Relaxed structures from a DFT study of interstitial H near the interface of nitrided SiO2 on the polar faces of 4H-SiC

They can include metastable forms and reference structures, such as a clean host or a free molecule. Learned potentials proposed many of the starting structures, and made any amorphous part.

A periodic cell (C166H7N26O124Si244, net moment 1 μB), relaxed in HSE06:
567
Lattice="10.6704 11.089 0 -11.524 11.089 0 -0.4669 -0.38 26.8402" pbc="T T T"
C -3.533 11.788 0.563
C 7.564 11.788 0.56
C 3.289 7.293 0.714
C 0.203 7.947 0.707
C -9.491 13.151 0.73
C 1.605 13.15 0.735
C 2.861 18.38 0.709
C -0.222 19.033 0.696
C -0.967 2.938 0.822
C -4.762 6.517 0.771
C -1.393 14.028 0.823
C -5.186 17.606 0.768
C 1.215 5.061 0.887
N -2.722 8.787 0.916
N 8.375 8.786 0.913
N -5.69 9.565 0.896
N 5.407 9.566 0.896
N -0.552 10.97 0.925
N 10.546 10.969 0.921
C 0.789 16.147 0.887
N -1.848 5.824 1.035
N -8.645 10.248 0.966
N 2.451 10.249 0.969
N -6.515 12.465 0.951
N 4.581 12.465 0.951
N -4.427 14.696 0.997
N 6.67 14.697 0.997
N -7.329 15.373 0.999
N 3.769 15.373 1
N -2.276 16.912 1.033
Si -6.071 7.854 1.308
Si 5.028 7.854 1.308
Si -1.051 9.288 1.323
Si -3.993 10.007 1.279
Si 7.104 10.007 1.277
Si -1.793 12.222 1.331
Si 9.304 12.222 1.328
Si -1.477 20.376 1.316
Si 0.767 3.332 1.444
Si 2.947 5.517 1.447
Si -3.051 7.077 1.425
Si 1.992 8.551 1.356
Si -6.957 10.758 1.387
Si 4.14 10.758 1.388
Si -9.945 11.413 1.378
Si 1.152 11.413 1.382
Si -4.84 12.99 1.372
Si 6.257 12.991 1.371
Si -7.762 13.678 1.385
Si 3.335 13.678 1.387
Si 0.34 14.421 1.447
Si 2.52 16.605 1.446
Si -3.477 18.165 1.424
Si 1.565 19.638 1.351
Si -2.321 4.136 1.455
Si -0.16 6.25 1.491
Si -2.748 15.224 1.455
Si -5.68 15.866 1.457
Si 5.416 15.866 1.46
Si -0.587 17.338 1.486
C -6.105 7.773 3.218
C 4.994 7.773 3.218
C 1.992 8.497 3.248
C -0.972 9.239 3.23
C -3.968 10.029 3.204
C 7.13 10.029 3.202
C -1.84 12.222 3.232
C 9.257 12.221 3.229
C 1.565 19.585 3.245
C -1.397 20.327 3.225
C 0.747 3.333 3.309
C -2.265 4.087 3.318
C 2.883 5.564 3.312
C -0.12 6.287 3.339
C -3.12 7.057 3.297
C -6.955 10.733 3.27
C 4.142 10.733 3.27
C -9.945 11.468 3.265
C 1.152 11.468 3.268
C -4.812 12.944 3.26
C 6.285 12.944 3.259
C -7.81 13.68 3.277
C 3.287 13.68 3.278
C 0.32 14.422 3.311
C -2.692 15.176 3.319
C -5.667 15.917 3.32
C 5.43 15.917 3.322
C 2.456 16.653 3.312
C -0.546 17.376 3.335
C -3.545 18.146 3.296
Si 0.3 1.604 3.896
Si 2.454 3.829 3.925
Si -0.549 4.56 3.936
Si -3.54 5.329 3.937
Si 4.584 6.063 3.919
Si 1.591 6.787 3.923
Si -1.409 7.539 3.92
Si -4.4 8.299 3.876
Si 6.699 8.298 3.874
Si -7.389 9.005 3.879
Si 3.709 9.006 3.879
Si 0.722 9.739 3.889
Si -2.26 10.487 3.862
Si 8.839 10.486 3.858
Si -5.247 11.229 3.894
Si 5.85 11.229 3.892
Si -8.237 11.958 3.905
Si 2.86 11.959 3.907
Si -0.127 12.694 3.899
Si -3.116 13.441 3.905
Si 7.981 13.441 3.902
Si -6.096 14.178 3.911
Si 5.001 14.178 3.912
Si 2.027 14.918 3.927
Si -0.976 15.649 3.936
Si -3.967 16.418 3.936
Si 4.156 17.152 3.92
Si 1.164 17.876 3.922
Si -1.835 18.627 3.918
Si 0.295 20.827 3.885
C 0.3 1.606 5.785
C 2.448 3.833 5.806
C -0.548 4.568 5.812
C -3.54 5.325 5.814
C 4.581 6.063 5.802
C 1.588 6.791 5.808
C -1.41 7.537 5.803
C -4.403 8.283 5.781
C 6.695 8.283 5.779
C -7.387 9.003 5.783
C 3.711 9.003 5.783
C 0.726 9.736 5.783
C -2.262 10.48 5.765
C 8.836 10.479 5.761
C -5.248 11.226 5.792
C 5.85 11.226 5.79
C -8.234 11.961 5.796
C 2.863 11.962 5.798
C -0.127 12.696 5.788
C -3.112 13.439 5.795
C 7.986 13.439 5.792
C -6.091 14.182 5.797
C 5.006 14.182 5.798
C 2.021 14.923 5.808
C -0.975 15.657 5.813
C -3.966 16.413 5.813
C 4.154 17.152 5.804
C 1.161 17.879 5.808
C -1.836 18.626 5.801
C 0.3 20.824 5.78
Si 0.737 3.333 6.411
Si -2.264 4.083 6.41
Si 2.877 5.562 6.418
Si -0.128 6.304 6.414
Si -3.119 7.05 6.424
Si -6.103 7.784 6.424
Si 4.995 7.784 6.421
Si 2.008 8.513 6.426
Si -0.98 9.258 6.417
Si -3.968 9.998 6.413
Si 7.13 9.998 6.41
Si -6.956 10.728 6.418
Si 4.142 10.729 6.416
Si -9.942 11.458 6.401
Si 1.154 11.459 6.403
Si -1.834 12.198 6.4
Si 9.264 12.197 6.396
Si -4.816 12.948 6.422
Si 6.281 12.948 6.421
Si -7.795 13.688 6.415
Si 3.302 13.689 6.417
Si 0.31 14.423 6.415
Si -2.69 15.172 6.412
Si -5.671 15.912 6.425
Si 5.425 15.912 6.427
Si 2.45 16.652 6.421
Si -0.554 17.393 6.415
Si -3.545 18.139 6.423
Si 1.581 19.601 6.427
Si -1.406 20.346 6.415
C -1.407 1.102 8.273
C 0.738 3.335 8.29
C -2.27 4.088 8.28
C -5.249 4.821 8.314
C 2.88 5.561 8.294
C -0.133 6.309 8.288
C -3.116 7.046 8.315
C -6.104 7.777 8.314
C 4.994 7.777 8.31
C -9.091 8.51 8.324
C 2.007 8.512 8.322
C -0.978 9.261 8.309
C -3.969 9.994 8.306
C 7.128 9.994 8.302
C -6.956 10.726 8.313
C 4.141 10.727 8.311
C -9.938 11.452 8.28
C 1.157 11.454 8.281
C -1.833 12.192 8.278
C -4.816 12.95 8.31
C 6.281 12.951 8.308
C -7.789 13.691 8.291
C 3.307 13.693 8.293
C 0.31 14.425 8.295
C -2.696 15.177 8.283
C -5.674 15.909 8.312
C 2.452 16.651 8.298
C -0.559 17.398 8.29
C -3.541 18.134 8.314
C -1.404 20.349 8.307
Si -1.004 2.836 8.861
Si -3.965 3.593 8.935
Si 1.165 5.095 8.883
Si -1.83 5.804 8.93
Si -4.824 6.546 8.946
Si 0.292 8.022 8.949
Si -2.684 8.772 8.942
Si -5.675 9.494 8.948
Si 5.422 9.495 8.944
Si -11.639 10.983 8.932
Si -0.542 10.983 8.937
Si -3.536 11.717 8.936
Si 7.561 11.717 8.931
Si -6.525 12.453 8.939
Si 4.572 12.456 8.937
Si -9.487 13.165 8.883
Si 1.61 13.167 8.888
Si -1.43 13.925 8.867
Si -4.391 14.681 8.936
Si -7.377 15.414 8.945
Si 3.718 15.416 8.95
Si 0.738 16.185 8.89
Si -2.254 16.893 8.932
Si -5.25 17.635 8.942
Si -3.11 19.861 8.938
Si -7.808 7.278 8.958
Si 3.29 7.278 8.952
Si -8.666 10.234 8.954
Si 2.432 10.237 8.95
Si -0.134 19.11 8.951
C -1.012 2.834 10.708
C 1.167 5.107 10.741
C -9.475 13.154 10.742
C 1.621 13.155 10.747
C -1.438 13.922 10.714
C 0.74 16.197 10.75
C -3.958 3.598 10.827
C -1.826 5.8 10.827
C -4.821 6.544 10.84
C -2.68 8.779 10.835
C -5.681 9.483 10.847
C 5.415 9.483 10.842
C -11.631 10.991 10.835
C -0.534 10.99 10.841
C -3.534 11.721 10.831
C 7.562 11.722 10.826
C -6.529 12.453 10.832
C 4.568 12.457 10.83
C -4.384 14.686 10.828
C -2.25 16.889 10.832
C -5.247 17.633 10.836
C -3.108 19.868 10.829
C -7.816 7.269 10.863
C 3.282 7.269 10.855
C 0.281 8.018 10.855
C -8.672 10.227 10.863
C 2.426 10.233 10.857
C -7.373 15.415 10.85
C 3.721 15.418 10.856
C -0.147 19.106 10.858
Si 0.734 3.333 11.131
Si 0.307 14.423 11.141
Si -1.388 1.143 11.427
Si -2.23 4.064 11.432
Si -3.105 7.047 11.435
Si 7.12 10 11.448
Si -1.814 12.231 11.437
Si -4.823 12.961 11.437
Si 6.275 12.963 11.435
Si -2.656 15.152 11.435
Si -3.532 18.137 11.43
Si -5.231 4.822 11.477
Si 2.847 5.537 11.475
Si -0.122 6.274 11.474
Si -6.11 7.75 11.494
Si 4.988 7.75 11.486
Si -9.112 8.494 11.484
Si 1.989 8.501 11.467
Si -0.977 9.279 11.478
Si -3.976 9.999 11.455
Si -6.956 10.725 11.459
Si 4.143 10.729 11.453
Si -9.932 11.482 11.496
Si 1.164 11.483 11.501
Si -7.818 13.688 11.455
Si 3.279 13.69 11.459
Si -5.657 15.91 11.474
Si 2.419 16.629 11.49
Si -0.546 17.365 11.487
Si -1.405 20.37 11.47
C 0.735 3.327 12.854
C 0.308 14.416 12.864
C -1.371 1.169 13.323
C -2.192 4.05 13.348
C -3.096 7.057 13.298
C 1.977 8.496 13.347
C -3.985 10.009 13.34
C 7.109 10.01 13.332
C -6.96 10.711 13.348
C 4.14 10.717 13.34
C -1.795 12.258 13.335
C -4.84 12.974 13.305
C 6.259 12.976 13.303
C -3.524 18.148 13.293
C -5.191 4.831 13.39
C 2.827 5.497 13.41
C -0.127 6.249 13.418
C -6.128 7.72 13.415
C 4.97 7.72 13.406
C -9.13 8.483 13.368
C -0.983 9.308 13.391
C -7.835 13.701 13.363
C 3.262 13.702 13.367
C -2.62 15.138 13.352
C -5.617 15.921 13.388
C 2.397 16.59 13.426
C -0.555 17.34 13.439
C -1.412 20.402 13.378
C -9.931 11.504 13.481
C 1.166 11.503 13.493
Si 0.356 1.833 13.87
Si -2.688 2.358 13.915
Si 2.209 3.73 13.871
Si -0.372 4.379 13.884
Si -3.431 5.33 13.921
Si -7.414 8.982 13.925
Si 3.693 8.989 13.913
Si 8.802 10.554 13.935
Si -5.268 11.251 13.941
Si 5.83 11.254 13.936
Si -0.068 12.929 13.889
Si -3.117 13.446 13.92
Si 1.784 14.825 13.879
Si -0.799 15.471 13.891
Si -3.857 16.422 13.917
Si -1.846 18.673 13.95
Si 4.552 5.96 14.044
Si 1.57 6.747 14.012
Si -1.417 7.574 13.957
Si -4.395 8.263 13.967
Si 6.701 8.264 13.96
Si -2.293 10.553 13.95
Si -8.189 11.978 13.997
Si 2.91 11.979 13.998
Si -6.102 14.217 13.983
Si 4.996 14.217 13.986
Si -6.545 5.959 14.054
Si -10.38 9.743 14.059
Si 0.722 9.737 14.064
Si 1.139 17.822 14.08
C 0.724 3.279 15.163
C 0.308 14.389 15.177
H -4.378 8.259 15.447
H 6.712 8.26 15.439
O -3.141 5.447 15.531
O -7.617 8.943 15.546
O 3.513 8.967 15.539
O -3.563 16.549 15.528
O -2.705 2.191 15.553
O -2.55 10.742 15.582
O 8.549 10.741 15.568
O -7.883 12.065 15.619
O 3.216 12.059 15.62
O -3.136 13.283 15.558
O 4.535 5.673 15.686
N -1.571 7.745 15.67
N -5.225 11.507 15.682
N 5.874 11.504 15.677
N -6.151 14.198 15.743
N 4.948 14.194 15.748
O 4.121 16.759 15.693
N -2.019 18.872 15.661
N 1.607 6.861 15.781
N 0.76 9.398 15.812
N 0.305 20.521 15.804
N 1.202 17.89 15.859
H 0.693 3.236 16.249
Si -3.604 11.849 16.186
Si 7.495 11.847 16.179
Si -8.973 8.444 16.282
Si 2.172 8.458 16.287
Si -6.468 12.561 16.283
Si 4.631 12.557 16.283
H 0.292 14.362 16.264
Si -2.086 6.286 16.432
Si -2.535 17.418 16.424
H 1.798 5.058 16.587
O -0.738 5.39 16.683
Si -0.563 8.685 16.711
Si -6.508 15.587 16.726
Si 4.587 15.583 16.733
O -1.166 16.542 16.695
Si -1.048 19.872 16.689
Si 0.683 6.093 17.177
Si 0.18 17.355 17.175
O -4.978 5.179 17.713
O 0.102 7.573 17.687
O -5.398 16.277 17.694
O -3.305 17.872 17.741
O -0.401 18.781 17.715
O -2.854 6.736 17.752
O 2.63 8.386 17.809
O -8.525 8.452 17.811
O -1.24 9.614 17.847
O -3.612 11.966 17.764
O 7.485 11.959 17.757
O -7.587 15.024 17.839
O 3.497 15.013 17.835
O -1.747 20.79 17.821
O -6.619 12.611 17.898
O 4.474 12.602 17.898
Si -4.211 6.347 18.521
Si -4.646 17.442 18.518
O 0.724 16.754 18.603
O 1.115 5.61 18.711
O -5.115 7.684 18.678
O 5.956 7.672 18.703
Si 3.558 13.663 18.744
O 0.296 0.654 18.815
O -0.18 11.738 18.844
Si -7.522 13.676 18.75
O 2.073 13.061 18.928
O -9.002 13.076 18.955
Si -1.078 10.433 19.221
Si -1.505 21.571 19.21
Si 2.463 8.845 19.339
O -5.094 10.346 19.298
O 6.037 10.335 19.308
O 2.041 10.405 19.307
Si -3.902 11.45 19.256
Si 7.197 11.472 19.259
Si -8.63 8.858 19.353
O -9.012 10.427 19.401
Si 1.282 11.816 19.544
Si -9.795 11.834 19.568
Si -5.559 8.839 19.724
Si 5.53 8.844 19.739
O -2.545 10.753 19.734
O 8.581 10.855 19.769
O -3.675 5.823 19.944
O -4.078 16.892 19.919
O -7.148 8.752 19.97
O 3.939 8.8 19.981
Si 0.252 17.47 20.022
Si 0.647 6.399 20.061
O 1.421 7.852 20.085
O -4.078 12.785 20.143
O 6.977 12.815 20.123
O -1.383 17.297 20.12
O 0.998 18.93 20.08
O -0.992 6.261 20.164
O -6.901 13.873 20.22
O 4.162 13.856 20.221
O -0.381 9.819 20.586
O -0.804 20.924 20.56
Si -2.719 16.594 20.745
O -2.187 3.889 20.838
Si -2.312 5.52 20.763
O -2.598 14.967 20.848
O -4.868 8.477 21.129
O 6.203 8.466 21.148
O 1.024 11.941 21.151
O -10.113 11.978 21.163
Si -3.193 2.708 21.32
Si -3.602 13.784 21.334
O 1.153 5.705 21.438
O 0.759 16.763 21.394
Si -6.399 13.705 21.742
Si 4.688 13.695 21.737
Si -10.893 10.703 21.826
Si 0.22 10.692 21.835
O -4.975 14.466 21.876
O 6.103 14.473 21.869
O -2.547 6.08 22.25
O -3.457 10.415 22.166
O 7.615 10.415 22.153
O -6.088 12.172 22.178
O 5.014 12.164 22.174
O -2.96 17.195 22.216
O -2.473 1.84 22.487
Si -4.469 9.21 22.492
Si 6.614 9.209 22.503
O -2.884 12.93 22.51
O -0.576 0.078 22.767
O -9.841 9.942 22.797
O 1.261 9.929 22.816
O -0.98 11.184 22.773
O -7.534 14.225 22.751
O 3.562 14.208 22.759
Si 1.279 5.797 23.032
Si -2.54 11.428 23.011
Si 8.536 11.428 22.994
Si 0.861 16.866 22.998
O -5.752 9.82 23.251
O 5.34 9.821 23.275
O -3.754 8.147 23.428
O 7.35 8.15 23.428
O 1.837 4.383 23.547
Si -3.377 6.595 23.509
O 2.33 6.932 23.482
Si -6.23 11.325 23.548
O 1.405 15.451 23.521
Si -3.791 17.687 23.488
O 1.909 18.001 23.463
Si 4.864 11.331 23.553
O -4.714 5.704 23.697
O -5.126 16.795 23.686
O -0.104 6.125 23.784
O -0.522 17.198 23.753
O -7.787 11.295 23.889
O 3.304 11.309 23.886
Si 3.187 3.672 24.036
Si 2.754 14.753 24.034
Si -9.066 10.367 24.161
Si 2.039 10.368 24.173
O -2.892 11.108 24.576
O 8.186 11.109 24.56
O -6.524 7.325 24.699
O 4.584 7.321 24.698
O 4.199 4.687 24.784
Si -5.821 5.869 24.846
Si 5.293 5.869 24.841
O -2.474 6.539 24.829
Si -8.12 7.526 24.802
Si 2.991 7.535 24.813
O -5.373 11.949 24.794
O 5.715 11.964 24.798
O 3.752 15.78 24.782
O -2.882 17.622 24.802
O -8.56 9.054 24.927
O 2.569 9.068 24.946
Si -0.989 6.054 25.131
O -10.011 11.238 25.131
O 1.089 11.233 25.142
O -8.873 13.634 25.067
O 2.215 13.636 25.074
Si -1.399 17.136 25.11
O -0.045 2.179 25.234
O -0.476 13.259 25.236
O -2.817 2.362 25.37
O -3.246 13.451 25.373
O -1.132 4.474 25.5
Si -3.913 11.95 25.527
Si 7.179 11.954 25.523
O -1.548 15.56 25.492
Si 1.432 1.666 25.692
Si 1.002 12.751 25.698
Si -1.36 2.913 25.847
Si -1.787 14.001 25.847
O 2.108 17.808 26.146
O -0.728 18.228 26.143
O -5.005 5.872 26.232
O 2.542 6.724 26.151
O -0.308 7.144 26.158
O -5.417 16.965 26.228
H 0.786 4.688 26.638
H 0.361 15.773 26.638
